Relaxed structures from a DFT study of the reaction N-TaCl4* + NH3 → N-TaCl3(NH2)* + HCl (co-reactant's ligand exchange; following N-H* + TaCl5 → N-TaCl4* + HCl; the grafted Ta is bonded to one N of the surface; one surface proton has also moved) on β-Si3N4(0001) with 6.0 NH2 and 6.0 NH per nm²

They can include metastable forms and reference structures, such as a clean host or a free molecule. Learned potentials proposed many of the starting structures, and made any amorphous part.

A slab (Cl3H46N70Si45Ta), relaxed in r2SCAN+rVV10 with the first 60 atoms held:
165
Lattice="13.1581 0 0 -6.5791 11.3953 0 0 0 25" pbc="T T F"
H 10.907 0.976 6
H 6.859 1.361 6
H 1.971 1.461 6
H 4.328 4.775 6
H 0.28 5.159 6
H 8.55 5.26 6
H -2.251 8.573 6
H 6.859 8.958 6
H 1.971 9.058 6
H 4.546 1.866 6.36
H -0.657 2.727 6.36
H 9.269 3.005 6.359
H -2.033 5.664 6.36
H 5.922 6.525 6.36
H 2.689 6.803 6.359
H 4.546 9.463 6.36
H -0.657 10.323 6.36
H -3.89 10.602 6.359
N 8.772 0 7.197
Si 10.487 0.212 7.197
Si 7.731 1.379 7.197
Si 1.52 2.207 7.197
N -0.203 2.392 7.197
N 4.609 2.426 7.197
N 8.752 2.779 7.197
N 2.193 3.798 7.197
Si 3.908 4.011 7.197
Si 1.152 5.177 7.197
Si 8.099 6.006 7.197
N -1.97 6.225 7.197
N 6.376 6.191 7.197
N 2.173 6.577 7.197
N -4.386 7.597 7.197
Si -2.672 7.809 7.197
Si 7.731 8.975 7.197
Si 1.52 9.804 7.197
N -0.203 9.989 7.197
N 4.609 10.023 7.197
N -4.406 10.375 7.197
N 4.386 0 8.649
N 10.985 1.02 8.649
N 1.97 1.372 8.649
N 6.783 1.406 8.649
Si 5.059 1.591 8.649
Si -1.152 2.42 8.649
Si 9.251 3.586 8.649
N -2.193 3.799 8.649
N 4.406 4.818 8.649
N 0.203 5.205 8.649
N 8.549 5.171 8.649
Si -1.52 5.389 8.649
Si 5.427 6.218 8.649
Si 2.672 7.384 8.649
N 4.386 7.597 8.649
N -2.173 8.617 8.649
N 1.97 8.969 8.649
N 6.782 9.003 8.649
Si 5.059 9.188 8.649
Si -1.152 10.017 8.649
Si -3.908 11.183 8.649
Si 10.492 0.202 10.104
Si 7.739 1.389 10.105
Si 1.504 2.206 10.102
N -0.219 2.399 10.096
N 4.618 2.417 10.097
N 8.763 2.79 10.094
N 2.189 3.799 10.127
Si 3.911 3.998 10.098
Si 1.154 5.181 10.101
Si 8.091 6.007 10.101
N -1.96 6.214 10.093
N 6.363 6.186 10.09
N 2.191 6.58 10.102
N -4.386 7.598 10.122
Si -2.667 7.801 10.101
Si 7.74 8.989 10.103
Si 1.5 9.807 10.103
N -0.22 9.988 10.094
N 4.614 10.007 10.097
N -4.401 10.394 10.096
N 2.194 11.391 10.125
Si 2.705 7.433 11.509
N -2.173 8.605 11.548
N 4.382 0.005 11.645
N 10.991 1.002 11.555
N 1.956 1.386 11.557
N 6.798 1.418 11.554
Si 5.084 1.585 11.558
Si -1.167 2.409 11.558
Si 9.241 3.598 11.561
N 4.387 4.82 11.551
N 0.215 5.242 11.564
N 8.536 5.175 11.552
Si -1.52 5.393 11.56
Si 5.431 6.202 11.552
N 4.402 7.599 11.644
N 1.937 8.959 11.564
N 6.8 9.018 11.555
Si 5.089 9.197 11.562
Si -1.169 10.009 11.557
Si -3.915 11.203 11.561
N -2.194 3.802 11.65
N -0.146 2.441 12.928
N 4.587 2.46 12.94
N 8.739 2.727 12.939
N 6.428 6.214 12.933
N -2.015 6.266 12.94
N -0.165 10.02 12.931
N 4.561 10.054 12.937
N -4.418 10.338 12.943
Si 10.472 0.232 13.026
Si 7.717 1.358 13.033
Si 1.544 2.214 13.022
Si 3.918 4.016 13.015
Si 1.101 5.114 13.032
Si 8.126 6.009 13.019
N 2.211 6.555 13.006
Si -2.687 7.841 13.02
Si 7.723 8.966 13.028
Si 1.523 9.813 13.04
N 2.193 11.391 13.145
N 2.204 3.818 13.156
N -4.389 7.601 13.16
H 3.076 6.271 13.52
H 9.48 2.697 13.64
H -2.428 5.638 13.631
H 6.1 6.911 13.603
H 1.853 7.315 13.646
H -3.664 10.292 13.63
H -0.527 10.655 13.639
H 4.224 1.833 13.655
H -0.536 3.018 13.67
H 4.292 9.442 13.702
N 10.904 1.141 14.425
N 6.753 1.251 14.448
N 2.109 1.415 14.435
N 4.299 4.993 14.37
N 8.693 5.188 14.423
N -2.279 8.763 14.411
N 1.927 8.881 14.418
N 6.731 8.861 14.428
N 0.167 5.174 14.455
H 5.252 5.271 14.544
H -0.52 5.909 14.543
H 1.805 0.467 14.602
H 11.892 1.272 14.59
H 8.377 4.246 14.595
H -1.302 8.903 14.623
H 6.143 2.003 14.722
H 6.082 9.592 14.674
H 7.179 0.778 15.238
H 3.774 4.88 15.225
H 10.473 0.764 15.262
H 2.09 1.965 15.282
H 0.693 5.082 15.316
H 8.705 5.735 15.272
H -2.756 8.467 15.253
H 7.176 8.494 15.257
Ta 2.014 8.867 16.231
Cl 4.193 9.758 16.601
Cl -0.155 8.128 16.85
Cl 2.826 6.714 16.855
N 1.396 10.643 16.946
H 0.476 10.776 17.339
H 2.032 11.355 17.274

A slab (Cl3H46N70Si45Ta), relaxed in r2SCAN+rVV10 with the first 60 atoms held:
165
Lattice="13.1581 0 0 -6.5791 11.3953 0 0 0 25" pbc="T T F"
H 10.907 0.976 6
H 6.859 1.361 6
H 1.971 1.461 6
H 4.328 4.775 6
H 0.28 5.159 6
H 8.55 5.26 6
H -2.251 8.573 6
H 6.859 8.958 6
H 1.971 9.058 6
H 4.546 1.866 6.36
H -0.657 2.727 6.36
H 9.269 3.005 6.359
H -2.033 5.664 6.36
H 5.922 6.525 6.36
H 2.689 6.803 6.359
H 4.546 9.463 6.36
H -0.657 10.323 6.36
H -3.89 10.602 6.359
N 8.772 0 7.197
Si 10.487 0.212 7.197
Si 7.731 1.379 7.197
Si 1.52 2.207 7.197
N -0.203 2.392 7.197
N 4.609 2.426 7.197
N 8.752 2.779 7.197
N 2.193 3.798 7.197
Si 3.908 4.011 7.197
Si 1.152 5.177 7.197
Si 8.099 6.006 7.197
N -1.97 6.225 7.197
N 6.376 6.191 7.197
N 2.173 6.577 7.197
N -4.386 7.597 7.197
Si -2.672 7.809 7.197
Si 7.731 8.975 7.197
Si 1.52 9.804 7.197
N -0.203 9.989 7.197
N 4.609 10.023 7.197
N -4.406 10.375 7.197
N 4.386 0 8.649
N 10.985 1.02 8.649
N 1.97 1.372 8.649
N 6.783 1.406 8.649
Si 5.059 1.591 8.649
Si -1.152 2.42 8.649
Si 9.251 3.586 8.649
N -2.193 3.799 8.649
N 4.406 4.818 8.649
N 0.203 5.205 8.649
N 8.549 5.171 8.649
Si -1.52 5.389 8.649
Si 5.427 6.218 8.649
Si 2.672 7.384 8.649
N 4.386 7.597 8.649
N -2.173 8.617 8.649
N 1.97 8.969 8.649
N 6.782 9.003 8.649
Si 5.059 9.188 8.649
Si -1.152 10.017 8.649
Si -3.908 11.183 8.649
Si 10.492 0.2 10.104
Si 7.739 1.389 10.103
Si 1.504 2.205 10.101
N -0.219 2.396 10.096
N 4.616 2.417 10.095
N 8.762 2.79 10.092
N 2.189 3.799 10.127
Si 3.91 3.998 10.097
Si 1.154 5.181 10.097
Si 8.091 6.007 10.102
N -1.963 6.215 10.09
N 6.362 6.187 10.091
N 2.19 6.581 10.104
N -4.386 7.599 10.125
Si -2.666 7.803 10.104
Si 7.74 8.99 10.103
Si 1.5 9.806 10.104
N -0.221 9.986 10.097
N 4.615 10.006 10.098
N -4.398 10.393 10.096
N 2.193 11.39 10.123
N 6.795 1.423 11.548
Si 2.701 7.434 11.513
N 4.388 0.004 11.649
N 10.99 0.999 11.556
N 1.96 1.384 11.555
Si 5.082 1.587 11.556
Si -1.168 2.403 11.557
Si 9.241 3.597 11.559
N 10.964 3.796 11.645
N 4.383 4.823 11.551
N 0.209 5.238 11.552
N 8.535 5.176 11.552
Si -1.525 5.387 11.551
Si 5.43 6.204 11.554
N -2.169 8.603 11.557
N 1.937 8.959 11.566
N 6.802 9.02 11.557
Si 5.089 9.198 11.564
Si -1.162 10.006 11.565
Si -3.909 11.202 11.559
N 4.399 7.599 11.651
N -0.148 2.425 12.927
N 4.577 2.465 12.936
N 8.742 2.728 12.937
N 6.429 6.217 12.933
N -2.028 6.253 12.931
N -0.159 10.005 12.944
N 4.561 10.055 12.938
N -4.409 10.336 12.942
Si 10.47 0.232 13.031
Si 7.713 1.363 13.026
Si 1.543 2.208 13.021
Si 3.91 4.022 13.014
Si 1.083 5.096 13.022
Si 8.126 6.011 13.019
N 2.187 6.553 13.014
Si -2.68 7.834 13.029
Si 7.728 8.968 13.03
Si 1.533 9.815 13.046
N 8.767 0.005 13.135
N 2.198 3.815 13.152
N -4.384 7.603 13.168
H 3.048 6.276 13.539
H 4.212 1.836 13.649
H 9.486 2.692 13.635
H -2.463 5.624 13.608
H 6.101 6.916 13.602
H 1.808 7.298 13.643
H -3.664 10.31 13.638
H -0.539 2.995 13.673
H 4.253 9.435 13.683
H -0.521 10.641 13.654
N 10.892 1.122 14.44
N 6.719 1.277 14.421
N 2.109 1.415 14.437
N 4.284 5.005 14.37
N 0.108 5.123 14.415
N 8.693 5.186 14.422
N -2.249 8.714 14.445
N 2.016 8.936 14.431
N 6.737 8.871 14.424
H 5.238 5.279 14.545
H -0.606 5.837 14.459
H 1.793 0.473 14.614
H 6.107 2.048 14.635
H 8.381 4.24 14.584
H 11.872 1.243 14.65
H -1.276 8.85 14.684
H 6.065 9.583 14.658
H 7.186 0.925 15.249
H 3.76 4.881 15.225
H 10.384 0.823 15.267
H 2.09 1.974 15.279
H 0.622 5.08 15.287
H 8.681 5.728 15.275
H -2.775 8.453 15.268
H 7.149 8.483 15.26
Ta 2.115 8.843 16.241
Cl 2.153 6.492 16.674
Cl 4.418 8.906 16.823
Cl 1.994 11.148 16.825
N 0.265 8.758 17.009
H -0.183 7.905 17.307
H -0.278 9.567 17.27

A slab (Cl3H46N70Si45Ta), relaxed in r2SCAN+rVV10 with the first 60 atoms held:
165
Lattice="13.1581 0 0 -6.5791 11.3953 0 0 0 25" pbc="T T F"
H 10.907 0.976 6
H 6.859 1.361 6
H 1.971 1.461 6
H 4.328 4.775 6
H 0.28 5.159 6
H 8.55 5.26 6
H -2.251 8.573 6
H 6.859 8.958 6
H 1.971 9.058 6
H 4.546 1.866 6.36
H -0.657 2.727 6.36
H 9.269 3.005 6.359
H -2.033 5.664 6.36
H 5.922 6.525 6.36
H 2.689 6.803 6.359
H 4.546 9.463 6.36
H -0.657 10.323 6.36
H -3.89 10.602 6.359
N 8.772 0 7.197
Si 10.487 0.212 7.197
Si 7.731 1.379 7.197
Si 1.52 2.207 7.197
N -0.203 2.392 7.197
N 4.609 2.426 7.197
N 8.752 2.779 7.197
N 2.193 3.798 7.197
Si 3.908 4.011 7.197
Si 1.152 5.177 7.197
Si 8.099 6.006 7.197
N -1.97 6.225 7.197
N 6.376 6.191 7.197
N 2.173 6.577 7.197
N -4.386 7.597 7.197
Si -2.672 7.809 7.197
Si 7.731 8.975 7.197
Si 1.52 9.804 7.197
N -0.203 9.989 7.197
N 4.609 10.023 7.197
N -4.406 10.375 7.197
N 4.386 0 8.649
N 10.985 1.02 8.649
N 1.97 1.372 8.649
N 6.783 1.406 8.649
Si 5.059 1.591 8.649
Si -1.152 2.42 8.649
Si 9.251 3.586 8.649
N -2.193 3.799 8.649
N 4.406 4.818 8.649
N 0.203 5.205 8.649
N 8.549 5.171 8.649
Si -1.52 5.389 8.649
Si 5.427 6.218 8.649
Si 2.672 7.384 8.649
N 4.386 7.597 8.649
N -2.173 8.617 8.649
N 1.97 8.969 8.649
N 6.782 9.003 8.649
Si 5.059 9.188 8.649
Si -1.152 10.017 8.649
Si -3.908 11.183 8.649
Si 10.493 0.2 10.105
Si 7.739 1.388 10.105
Si 1.503 2.206 10.101
N -0.22 2.397 10.096
N 4.62 2.418 10.097
N 8.762 2.789 10.093
N 2.189 3.799 10.127
Si 3.911 3.998 10.098
Si 1.154 5.181 10.099
Si 8.09 6.006 10.102
N -1.963 6.213 10.091
N 6.363 6.186 10.092
N 2.191 6.58 10.102
N -4.386 7.598 10.123
Si -2.667 7.801 10.102
Si 7.741 8.99 10.102
Si 1.5 9.807 10.105
N -0.22 9.988 10.095
N 4.614 10.006 10.098
N -4.399 10.394 10.094
N 2.194 11.39 10.126
Si 2.703 7.433 11.509
N 4.386 0.008 11.644
N 10.994 0.995 11.559
N 1.957 1.387 11.555
N 6.799 1.42 11.557
Si 5.086 1.588 11.559
Si -1.169 2.405 11.559
Si 9.239 3.596 11.56
N 10.962 3.797 11.645
N 4.387 4.821 11.552
N 0.21 5.239 11.557
N 8.529 5.172 11.554
Si -1.524 5.388 11.554
Si 5.431 6.203 11.553
N 4.401 7.599 11.643
N -2.169 8.602 11.551
N 1.936 8.959 11.566
N 6.803 9.021 11.556
Si 5.091 9.196 11.562
Si -1.168 10.009 11.559
Si -3.91 11.205 11.557
N -0.146 2.444 12.928
N 4.589 2.464 12.944
N 8.747 2.722 12.939
N 6.42 6.214 12.94
N -2.031 6.251 12.933
N -0.166 10.024 12.934
N 4.559 10.045 12.94
N -4.406 10.338 12.937
Si 10.474 0.225 13.033
Si 7.721 1.355 13.034
Si 1.543 2.214 13.021
Si 3.915 4.019 13.015
Si 1.095 5.11 13.025
Si 8.119 6.008 13.02
N 2.203 6.556 13.004
Si -2.686 7.834 13.022
Si 7.732 8.971 13.026
Si 1.521 9.809 13.045
N 2.204 3.817 13.149
N 2.194 11.388 13.149
N 8.768 7.599 13.16
H 3.062 6.281 13.532
H 9.49 2.693 13.636
H -2.472 5.624 13.608
H 6.092 6.913 13.608
H 1.824 7.313 13.634
H -3.655 10.296 13.627
H -0.526 10.656 13.648
H 4.214 1.835 13.653
H -0.536 3.01 13.677
H 4.287 9.421 13.695
N 10.914 1.123 14.431
N 6.75 1.262 14.447
N 2.109 1.415 14.433
N 4.272 5 14.383
N 0.157 5.187 14.444
N 8.69 5.185 14.422
H -0.589 5.873 14.423
N -2.271 8.738 14.417
N 1.903 8.875 14.424
N 6.755 8.888 14.427
H 1.811 0.464 14.595
H 11.897 1.264 14.609
H 8.377 4.241 14.59
H 5.22 5.285 14.574
H -1.304 8.92 14.637
H 6.127 2.019 14.683
H 6.089 9.604 14.666
H 3.753 4.817 15.229
H 10.442 0.81 15.272
H 7.21 0.884 15.266
H 2.071 1.962 15.282
H 0.72 5.337 15.278
H 8.696 5.729 15.273
H -2.767 8.482 15.26
H 7.161 8.481 15.256
Ta 2.066 8.767 16.226
Cl 4.342 8.129 16.458
N 1.716 6.841 16.788
Cl -0.158 9.153 16.943
Cl 2.62 10.93 17.029
H 2.465 6.299 17.196
H 0.841 6.61 17.24

A slab (Cl3H46N70Si45Ta), relaxed in r2SCAN+rVV10 with the first 60 atoms held:
165
Lattice="13.1581 0 0 -6.5791 11.3953 0 0 0 25" pbc="T T F"
H 10.907 0.976 6
H 6.859 1.361 6
H 1.971 1.461 6
H 4.328 4.775 6
H 0.28 5.159 6
H 8.55 5.26 6
H -2.251 8.573 6
H 6.859 8.958 6
H 1.971 9.058 6
H 4.546 1.866 6.36
H -0.657 2.727 6.36
H 9.268 3.005 6.359
H -2.033 5.664 6.36
H 5.922 6.525 6.36
H 2.69 6.803 6.359
H 4.546 9.463 6.36
H -0.657 10.323 6.36
H -3.89 10.602 6.359
N 8.772 0 7.197
Si 10.487 0.212 7.197
Si 7.731 1.378 7.197
Si 1.52 2.207 7.197
N -0.203 2.392 7.197
N 4.609 2.426 7.197
N 8.752 2.779 7.197
N 2.193 3.798 7.197
Si 3.908 4.011 7.197
Si 1.152 5.177 7.197
Si 8.099 6.006 7.197
N -1.97 6.225 7.197
N 6.376 6.19 7.197
N 2.173 6.577 7.197
N -4.386 7.597 7.197
Si -2.672 7.809 7.197
Si 7.731 8.975 7.197
Si 1.52 9.804 7.197
N -0.203 9.989 7.197
N 4.609 10.023 7.197
N -4.406 10.375 7.197
N 4.386 0 8.649
N 10.985 1.02 8.649
N 1.97 1.372 8.649
N 6.782 1.406 8.649
Si 5.059 1.591 8.649
Si -1.152 2.42 8.649
Si 9.251 3.586 8.649
N -2.193 3.798 8.649
N 4.406 4.818 8.649
N 0.203 5.205 8.649
N 8.549 5.171 8.649
Si -1.52 5.39 8.649
Si 5.427 6.218 8.649
Si 2.672 7.384 8.649
N 4.386 7.597 8.649
N -2.173 8.617 8.649
N 1.97 8.969 8.649
N 6.782 9.003 8.649
Si 5.059 9.188 8.649
Si -1.152 10.017 8.649
Si -3.908 11.183 8.649
Si 10.492 0.202 10.104
Si 7.738 1.389 10.105
Si 1.504 2.206 10.102
N -0.219 2.399 10.096
N 4.618 2.417 10.097
N 8.763 2.79 10.094
N 2.189 3.799 10.127
Si 3.911 3.997 10.098
Si 1.154 5.182 10.101
Si 8.09 6.007 10.102
N -1.96 6.214 10.094
N 6.363 6.185 10.091
N 2.191 6.58 10.102
N -4.387 7.598 10.122
Si -2.667 7.801 10.101
Si 7.74 8.989 10.103
Si 1.5 9.807 10.104
N -0.22 9.988 10.095
N 4.614 10.007 10.098
N -4.401 10.394 10.096
N 2.193 11.391 10.126
Si 2.704 7.434 11.509
N -2.174 8.605 11.549
N 4.382 0.005 11.646
N 10.991 1.003 11.555
N 1.956 1.386 11.557
N 6.798 1.418 11.554
Si 5.084 1.585 11.558
Si -1.168 2.409 11.558
Si 9.241 3.598 11.561
N 4.387 4.82 11.551
N 0.215 5.243 11.564
N 8.535 5.175 11.552
Si -1.521 5.394 11.561
Si 5.431 6.201 11.552
N 4.402 7.599 11.644
N 1.937 8.959 11.564
N 6.8 9.018 11.555
Si 5.089 9.197 11.563
Si -1.169 10.009 11.557
Si -3.915 11.203 11.561
N -2.194 3.802 11.65
N -0.147 2.441 12.928
N 4.587 2.46 12.941
N 8.739 2.727 12.939
N 6.428 6.213 12.933
N -2.015 6.266 12.94
N -0.165 10.019 12.931
N 4.561 10.054 12.937
N -4.418 10.338 12.944
Si 10.472 0.232 13.027
Si 7.717 1.358 13.034
Si 1.544 2.214 13.022
Si 3.918 4.016 13.016
Si 1.1 5.114 13.033
Si 8.126 6.009 13.019
N 2.211 6.555 13.007
Si -2.687 7.841 13.021
Si 7.722 8.966 13.029
Si 1.523 9.813 13.041
N 2.193 11.392 13.146
N 2.204 3.818 13.157
N -4.389 7.601 13.16
H 3.076 6.272 13.521
H 9.479 2.699 13.641
H -2.427 5.638 13.631
H 6.098 6.909 13.604
H 1.853 7.316 13.647
H -3.664 10.292 13.63
H -0.529 10.653 13.641
H 4.226 1.833 13.657
H -0.537 3.017 13.67
H 4.294 9.443 13.703
N 10.905 1.14 14.426
N 6.753 1.253 14.448
N 2.107 1.415 14.436
N 4.299 4.992 14.371
N 8.692 5.189 14.424
N -2.28 8.763 14.412
N 1.927 8.881 14.418
N 6.731 8.861 14.428
N 0.167 5.173 14.456
H 5.252 5.268 14.546
H -0.52 5.909 14.546
H 1.806 0.465 14.598
H 11.893 1.27 14.591
H 8.375 4.247 14.597
H -1.303 8.9 14.627
H 6.144 2.006 14.722
H 6.084 9.593 14.677
H 7.179 0.78 15.239
H 3.773 4.88 15.225
H 10.474 0.764 15.263
H 2.079 1.962 15.285
H 0.693 5.079 15.316
H 8.705 5.737 15.272
H -2.76 8.468 15.253
H 7.175 8.491 15.257
Ta 2.014 8.865 16.232
Cl 4.193 9.757 16.602
Cl -0.154 8.123 16.849
Cl 2.829 6.711 16.852
N 1.396 10.639 16.951
H 0.474 10.772 17.341
H 2.031 11.351 17.279

A slab (Cl4H47N70Si45Ta), relaxed in r2SCAN+rVV10 with the first 60 atoms held:
167
Lattice="13.1581 0 0 -6.5791 11.3953 0 0 0 25" pbc="T T F"
H 10.907 0.976 6
H 6.859 1.361 6
H 1.971 1.461 6
H 4.328 4.775 6
H 0.28 5.159 6
H 8.55 5.26 6
H -2.251 8.573 6
H 6.859 8.958 6
H 1.971 9.058 6
H 4.546 1.866 6.36
H -0.657 2.727 6.36
H 9.269 3.005 6.359
H -2.033 5.664 6.36
H 5.922 6.525 6.36
H 2.689 6.803 6.359
H 4.546 9.463 6.36
H -0.657 10.323 6.36
H -3.89 10.602 6.359
N 8.772 0 7.197
Si 10.487 0.212 7.197
Si 7.731 1.379 7.197
Si 1.52 2.207 7.197
N -0.203 2.392 7.197
N 4.609 2.426 7.197
N 8.752 2.779 7.197
N 2.193 3.798 7.197
Si 3.908 4.011 7.197
Si 1.152 5.177 7.197
Si 8.099 6.006 7.197
N -1.97 6.225 7.197
N 6.376 6.191 7.197
N 2.173 6.577 7.197
N -4.386 7.597 7.197
Si -2.672 7.809 7.197
Si 7.731 8.975 7.197
Si 1.52 9.804 7.197
N -0.203 9.989 7.197
N 4.609 10.023 7.197
N -4.406 10.375 7.197
N 4.386 0 8.649
N 10.985 1.02 8.649
N 1.97 1.372 8.649
N 6.783 1.406 8.649
Si 5.059 1.591 8.649
Si -1.152 2.42 8.649
Si 9.251 3.586 8.649
N -2.193 3.799 8.649
N 4.406 4.818 8.649
N 0.203 5.205 8.649
N 8.549 5.171 8.649
Si -1.52 5.389 8.649
Si 5.427 6.218 8.649
Si 2.672 7.384 8.649
N 4.386 7.597 8.649
N -2.173 8.617 8.649
N 1.97 8.969 8.649
N 6.782 9.003 8.649
Si 5.059 9.188 8.649
Si -1.152 10.017 8.649
Si -3.908 11.183 8.649
Si 10.492 0.201 10.105
Si 7.739 1.388 10.103
Si 1.503 2.206 10.101
N -0.22 2.396 10.096
N 4.617 2.418 10.094
N 8.764 2.788 10.092
N 2.188 3.8 10.126
Si 3.909 3.998 10.097
Si 1.154 5.183 10.1
Si 8.09 6.007 10.101
N -1.962 6.213 10.091
N 6.362 6.187 10.091
N 2.189 6.584 10.107
N -4.386 7.598 10.121
Si -2.666 7.801 10.101
Si 7.741 8.99 10.101
Si 1.501 9.806 10.109
N -0.219 9.986 10.096
N 4.612 10.005 10.099
N -4.399 10.393 10.094
N 2.193 11.389 10.126
N 6.796 1.424 11.549
N 4.381 4.823 11.549
N 8.534 5.172 11.549
Si 2.7 7.435 11.518
N -2.168 8.603 11.548
N 4.388 0.005 11.643
N 10.99 0.998 11.558
N 1.959 1.386 11.553
Si 5.083 1.587 11.555
Si -1.168 2.403 11.559
Si 9.243 3.596 11.558
N -2.193 3.797 11.646
N 0.212 5.241 11.558
Si -1.524 5.389 11.554
Si 5.429 6.202 11.552
N 1.935 8.96 11.58
N 6.8 9.019 11.552
Si 5.088 9.196 11.565
Si -1.164 10.007 11.562
Si -3.909 11.204 11.556
N 4.398 7.598 11.651
N -0.147 2.429 12.928
N 4.573 2.463 12.932
N 8.744 2.728 12.937
N 6.427 6.214 12.932
N -2.024 6.257 12.933
N -0.165 10.014 12.942
N 4.557 10.052 12.94
N -4.407 10.335 12.934
Si 10.47 0.231 13.035
Si 7.711 1.366 13.029
Si 1.543 2.209 13.02
Si 3.91 4.02 13.013
Si 1.083 5.1 13.031
Si 8.124 6.007 13.015
N 2.19 6.561 13.026
Si -2.686 7.836 13.017
Si 7.734 8.966 13.017
N 8.767 0.006 13.143
Si 1.525 9.821 13.058
N 2.198 3.817 13.157
N -4.387 7.596 13.15
H 3.051 6.281 13.55
H 4.206 1.833 13.644
H 9.486 2.695 13.636
H -2.458 5.63 13.612
H 6.101 6.915 13.6
H -3.654 10.288 13.621
H -0.528 10.653 13.649
H -0.539 2.998 13.674
H 1.798 7.294 13.656
H 4.315 9.442 13.716
N 10.899 1.119 14.442
N 6.715 1.28 14.419
N 2.112 1.406 14.429
N 4.296 4.999 14.366
N 0.117 5.138 14.429
N 8.693 5.188 14.42
N -2.284 8.751 14.411
N 6.756 8.873 14.415
H 5.251 5.273 14.533
H -0.594 5.855 14.477
N 1.929 8.966 14.5
H 1.814 0.454 14.586
H 11.88 1.24 14.645
H 6.093 2.044 14.633
H 8.379 4.244 14.591
H -1.314 8.916 14.637
H 6.103 9.598 14.663
H 7.163 0.911 15.249
H 3.773 4.886 15.223
H -2.776 8.476 15.25
H 7.171 8.474 15.243
H 10.396 0.817 15.27
H 2.088 1.947 15.281
H 0.636 5.101 15.298
H 8.701 5.735 15.269
Ta 2.084 8.85 16.305
Cl 2.298 6.475 16.644
Cl 4.455 8.99 16.56
Cl 2.002 11.197 16.822
Cl -0.208 8.662 16.927
N 2.257 8.836 18.744
H 3.127 9.263 19.041
H 2.228 7.888 19.103
H 1.489 9.355 19.152

A slab (Cl4H47N70Si45Ta), relaxed in r2SCAN+rVV10 with the first 60 atoms held:
167
Lattice="13.1581 0 0 -6.5791 11.3953 0 0 0 25" pbc="T T F"
H 10.907 0.976 6
H 6.859 1.361 6
H 1.971 1.461 6
H 4.328 4.775 6
H 0.28 5.159 6
H 8.55 5.26 6
H -2.251 8.573 6
H 6.859 8.958 6
H 1.971 9.058 6
H 4.546 1.866 6.36
H -0.657 2.727 6.36
H 9.268 3.005 6.359
H -2.033 5.664 6.36
H 5.922 6.525 6.36
H 2.69 6.803 6.359
H 4.546 9.463 6.36
H -0.657 10.323 6.36
H -3.89 10.602 6.359
N 8.772 0 7.197
Si 10.487 0.212 7.197
Si 7.731 1.378 7.197
Si 1.52 2.207 7.197
N -0.203 2.392 7.197
N 4.609 2.426 7.197
N 8.752 2.779 7.197
N 2.193 3.798 7.197
Si 3.908 4.011 7.197
Si 1.152 5.177 7.197
Si 8.099 6.006 7.197
N -1.97 6.225 7.197
N 6.376 6.19 7.197
N 2.173 6.577 7.197
N -4.386 7.597 7.197
Si -2.672 7.809 7.197
Si 7.731 8.975 7.197
Si 1.52 9.804 7.197
N -0.203 9.989 7.197
N 4.609 10.023 7.197
N -4.406 10.375 7.197
N 4.386 0 8.649
N 10.985 1.02 8.649
N 1.97 1.372 8.649
N 6.782 1.406 8.649
Si 5.059 1.591 8.649
Si -1.152 2.42 8.649
Si 9.251 3.586 8.649
N -2.193 3.798 8.649
N 4.406 4.818 8.649
N 0.203 5.205 8.649
N 8.549 5.171 8.649
Si -1.52 5.39 8.649
Si 5.427 6.218 8.649
Si 2.672 7.384 8.649
N 4.386 7.597 8.649
N -2.173 8.617 8.649
N 1.97 8.969 8.649
N 6.782 9.003 8.649
Si 5.059 9.188 8.649
Si -1.152 10.017 8.649
Si -3.908 11.183 8.649
Si 10.491 0.201 10.106
Si 7.739 1.388 10.103
Si 1.503 2.206 10.101
N -0.22 2.396 10.097
N 4.617 2.418 10.095
N 8.764 2.788 10.092
N 2.188 3.8 10.126
Si 3.909 3.998 10.097
Si 1.153 5.183 10.1
Si 8.09 6.007 10.101
N -1.963 6.213 10.091
N 6.362 6.186 10.091
N 2.189 6.584 10.108
N -4.386 7.598 10.122
Si -2.667 7.801 10.101
Si 7.74 8.99 10.101
Si 1.501 9.806 10.109
N -0.219 9.986 10.097
N 4.612 10.005 10.099
N -4.399 10.393 10.094
N 2.193 11.389 10.126
N 6.796 1.423 11.549
N 4.38 4.824 11.549
N 8.535 5.173 11.549
Si 2.7 7.435 11.518
N -2.169 8.604 11.548
N 4.387 0.005 11.644
N 10.989 0.999 11.559
N 1.959 1.386 11.554
Si 5.082 1.587 11.555
Si -1.168 2.403 11.559
Si 9.243 3.596 11.559
N -2.194 3.797 11.647
N 0.211 5.241 11.558
Si -1.524 5.389 11.555
Si 5.429 6.202 11.553
N 1.935 8.96 11.58
N 6.8 9.019 11.552
Si 5.088 9.196 11.566
Si -1.165 10.007 11.562
Si -3.909 11.204 11.556
N 4.398 7.598 11.652
N -0.147 2.428 12.928
N 4.574 2.464 12.933
N 8.743 2.728 12.937
N 6.427 6.213 12.932
N -2.024 6.258 12.933
N -0.165 10.013 12.942
N 4.558 10.052 12.94
N -4.409 10.337 12.935
Si 10.47 0.231 13.035
Si 7.711 1.365 13.029
Si 1.543 2.209 13.021
Si 3.91 4.021 13.013
Si 1.082 5.1 13.031
Si 8.124 6.007 13.015
N 2.189 6.561 13.026
Si -2.686 7.837 13.018
Si 7.734 8.967 13.018
N 8.767 0.006 13.143
Si 1.525 9.821 13.059
N 2.198 3.818 13.156
N -4.387 7.597 13.15
H 4.209 1.834 13.646
H 9.484 2.697 13.638
H -2.456 5.63 13.613
H 3.049 6.283 13.551
H 6.1 6.913 13.601
H -3.656 10.291 13.624
H -0.541 2.993 13.676
H 1.796 7.294 13.655
H 4.317 9.443 13.717
H -0.529 10.651 13.65
N 10.898 1.119 14.443
N 6.715 1.279 14.42
N 2.112 1.411 14.432
N 4.295 4.999 14.367
N 0.117 5.137 14.43
N 8.692 5.189 14.421
N -2.285 8.751 14.412
N 6.756 8.873 14.417
H 5.251 5.271 14.536
H -0.592 5.856 14.481
N 1.929 8.965 14.5
H 1.815 0.461 14.597
H 6.095 2.044 14.635
H 8.377 4.246 14.595
H -1.315 8.915 14.64
H 11.879 1.236 14.65
H 6.104 9.598 14.667
H 7.164 0.909 15.249
H 3.771 4.885 15.222
H -2.78 8.478 15.249
H 7.171 8.469 15.243
H 10.392 0.817 15.269
H 2.094 1.959 15.281
H 0.636 5.095 15.298
H 8.705 5.738 15.268
Ta 2.083 8.845 16.305
Cl 2.297 6.469 16.642
Cl 4.454 8.984 16.561
Cl 2 11.191 16.824
Cl -0.209 8.651 16.926
N 2.248 8.826 18.745
H 3.142 9.197 19.045
H 2.156 7.883 19.105
H 1.513 9.394 19.148
